Relaxed crystal structures

IrAsO5 (C2/m), relaxed in r2SCAN+rVV10:
{"group": "C2/m", "cell": {"a": 9.533, "b": 5.479, "c": 8.463, "beta": 123.87}, "sites": [["Ir", "4i", 0.2384, 0, 0.1452], ["As", "4i", 0.3801, 0, 0.7555], ["O", "2a", 0, 0, 0], ["O", "2b", 0, 0.5, 0], ["O", "4e", 0.25, 0.25, 0], ["O", "4i", 0.4891, 0, 0.3194], ["O", "8j", 0.242, 0.2475, 0.3205]]}

IrAsO5 (C2/c), relaxed in r2SCAN+rVV10:
{"group": "C2/c", "cell": {"a": 6.495, "b": 8.411, "c": 7.006, "beta": 113.39}, "sites": [["Ir", "4b", 0, 0.5, 0], ["As", "4e", 0, 0.1831, 0.25], ["O", "4e", 0, 0.5715, 0.25], ["O", "8f", 0.1867, 0.0706, 0.4387], ["O", "8f", 0.1349, 0.2972, 0.1341]]}

IrAsO5 (P212121), relaxed in r2SCAN+rVV10:
{"group": "P2_12_12_1", "cell": {"a": 8.467, "b": 9.017, "c": 4.86}, "sites": [["Ir", "4a", 0.344, 0.1002, 0.1117], ["As", "4a", 0.0235, 0.2148, 0.3993], ["O", "4a", 0.3275, 0.9861, 0.4271], ["O", "4a", 0.5248, 0.2009, 0.287], ["O", "4a", 0.3659, 0.2344, 0.793], ["O", "4a", 0.2045, 0.256, 0.2675], ["O", "4a", 0.5033, 0.9718, 0.9363]]}

IrAsO5 (P-1), relaxed in r2SCAN+rVV10:
{"group": "P-1", "cell": {"a": 6.388, "b": 4.579, "c": 5.17, "alpha": 89.97, "beta": 101.17, "gamma": 69.85}, "sites": [["Ir", "2i", 0.2827, 0.1226, 0.2873], ["As", "2i", 0.2796, 0.6005, 0.7922], ["O", "2i", 0.9876, 0.091, 0.252], ["O", "2i", 0.1878, 0.3305, 0.946], ["O", "2i", 0.203, 0.4892, 0.4661], ["O", "2i", 0.3964, 0.8756, 0.6413], ["O", "2i", 0.4056, 0.7122, 0.1216]]}

IrAsO5 (P-1), relaxed in r2SCAN+rVV10:
{"group": "P-1", "cell": {"a": 5.531, "b": 5.591, "c": 7.283, "alpha": 89.24, "beta": 76.45, "gamma": 60.51}, "sites": [["Ir", "2i", 0.1527, 0.0645, 0.3292], ["As", "2i", 0.1469, 0.286, 0.7357], ["O", "2i", 0.0186, 0.3737, 0.1744], ["O", "2i", 0.0605, 0.85, 0.1644], ["O", "2i", 0.2129, 0.7888, 0.5032], ["O", "2i", 0.257, 0.2626, 0.4923], ["O", "2i", 0.4487, 0.1332, 0.8187]]}

IrAsO5 (P1), relaxed in r2SCAN+rVV10:
{"group": "P1", "cell": {"a": 5.525, "b": 5.443, "c": 7.171, "alpha": 79.5, "beta": 101.82, "gamma": 118.59}, "sites": [["Ir", "1a", 0.054, 0.027, 0.16], ["Ir", "1a", 0.9932, 0.5698, 0.8585], ["As", "1a", 0.4135, 0.6815, 0.2469], ["As", "1a", 0.3163, 0.2475, 0.7697], ["O", "1a", 0.8758, 0.2208, 0.0077], ["O", "1a", 0.8763, 0.7195, 0.0123], ["O", "1a", 0.3744, 0.2226, 0.0159], ["O", "1a", 0.3715, 0.7236, 0.001], ["O", "1a", 0.251, 0.3369, 0.3333], ["O", "1a", 0.2617, 0.8417, 0.3302], ["O", "1a", 0.756, 0.8375, 0.3299], ["O", "1a", 0.1222, 0.9269, 0.6863], ["O", "1a", 0.1286, 0.4291, 0.6875], ["O", "1a", 0.6277, 0.4303, 0.688]]}

IrAsO5 (P212121), relaxed in r2SCAN+rVV10:
{"group": "P2_12_12_1", "cell": {"a": 10.636, "b": 4.993, "c": 6.675}, "sites": [["Ir", "4a", 0.0547, 0.2474, 0.4069], ["As", "4a", 0.1551, 0.7579, 0.7136], ["O", "4a", 0.9482, 0.4245, 0.2239], ["O", "4a", 0.0625, 0.5882, 0.5508], ["O", "4a", 0.1584, 0.0814, 0.6285], ["O", "4a", 0.8998, 0.1797, 0.5562], ["O", "4a", 0.1964, 0.3577, 0.228]]}

IrAsO5 (Pnma), relaxed in r2SCAN+rVV10:
{"group": "Pnma", "cell": {"a": 7.212, "b": 6.442, "c": 7.537}, "sites": [["Ir", "4c", 0.1226, 0.25, 0.2476], ["As", "4c", 0.3731, 0.25, 0.874], ["O", "4c", 0.0755, 0.25, 0.5093], ["O", "4c", 0.1707, 0.25, 0.9865], ["O", "4c", 0.3718, 0.25, 0.2906], ["O", "8d", 0.1243, 0.5537, 0.2248]]}

IrAsO5 (P212121), relaxed in r2SCAN+rVV10:
{"group": "P2_12_12_1", "cell": {"a": 7.193, "b": 9.875, "c": 4.814}, "sites": [["As", "4a", 0.3824, 0.0614, 0.125], ["Ir", "4a", 0.0258, 0.2505, 0.4481], ["O", "4a", 0.3037, 0.9382, 0.3844], ["O", "4a", 0.598, 0.1087, 0.3396], ["O", "4a", 0.518, 0.1933, 0.9077], ["O", "4a", 0.2932, 0.2069, 0.3378], ["O", "4a", 0.5344, 0.9317, 0.9891]]}

SbAsO5 (P212121), no spin, relaxed in r2SCAN+rVV10:
{"group": "P2_12_12_1", "cell": {"a": 7.47, "b": 9.929, "c": 4.653}, "sites": [["As", "4a", 0.3879, 0.061, 0.1372], ["Sb", "4a", 0.0243, 0.2462, 0.4307], ["O", "4a", 0.2965, 0.9369, 0.3874], ["O", "4a", 0.5771, 0.0896, 0.3785], ["O", "4a", 0.4767, 0.211, 0.9535], ["O", "4a", 0.2832, 0.2077, 0.3769], ["O", "4a", 0.5229, 0.9412, 0.953]]}

SbAsO5 (P212121), no spin, relaxed in r2SCAN+rVV10:
{"group": "P2_12_12_1", "cell": {"a": 8.704, "b": 9.183, "c": 4.905}, "sites": [["Sb", "4a", 0.3466, 0.1045, 0.1141], ["As", "4a", 0.026, 0.2101, 0.3958], ["O", "4a", 0.327, 0.9757, 0.4234], ["O", "4a", 0.5198, 0.1997, 0.3046], ["O", "4a", 0.3807, 0.2458, 0.8136], ["O", "4a", 0.2024, 0.252, 0.2735], ["O", "4a", 0.5008, 0.9707, 0.947]]}

SbAsO5 (C2/c), no spin, relaxed in r2SCAN+rVV10:
{"group": "C2/c", "cell": {"a": 6.682, "b": 8.537, "c": 7.108, "beta": 114.18}, "sites": [["Sb", "4b", 0, 0.5, 0], ["As", "4e", 0, 0.1793, 0.25], ["O", "4e", 0, 0.5842, 0.25], ["O", "8f", 0.1895, 0.0662, 0.4285], ["O", "8f", 0.1157, 0.2918, 0.1262]]}

IrAsO5 (P21212), relaxed in r2SCAN+rVV10:
{"group": "P2_12_12", "cell": {"a": 4.381, "b": 4.64, "c": 28.198}, "sites": [["Ir", "2a", 0, 0, 0.0297], ["Ir", "2a", 0, 0, 0.9185], ["Ir", "2b", 0, 0.5, 0.1749], ["Ir", "2b", 0, 0.5, 0.7706], ["As", "2a", 0, 0, 0.3376], ["As", "2a", 0, 0, 0.5198], ["As", "2b", 0, 0.5, 0.2808], ["As", "2b", 0, 0.5, 0.5825], ["O", "4c", 0.2, 0.1928, 0.5669], ["O", "4c", 0.2126, 0.6921, 0.3242], ["O", "4c", 0.2196, 0.1693, 0.9741], ["O", "4c", 0.2273, 0.6573, 0.2303], ["O", "4c", 0.2299, 0.1866, 0.0781], ["O", "4c", 0.24, 0.6819, 0.819], ["O", "4c", 0.2399, 0.1823, 0.4753], ["O", "4c", 0.2473, 0.1809, 0.8714], ["O", "4c", 0.2471, 0.1841, 0.281], ["O", "4c", 0.2484, 0.162, 0.3778]]}
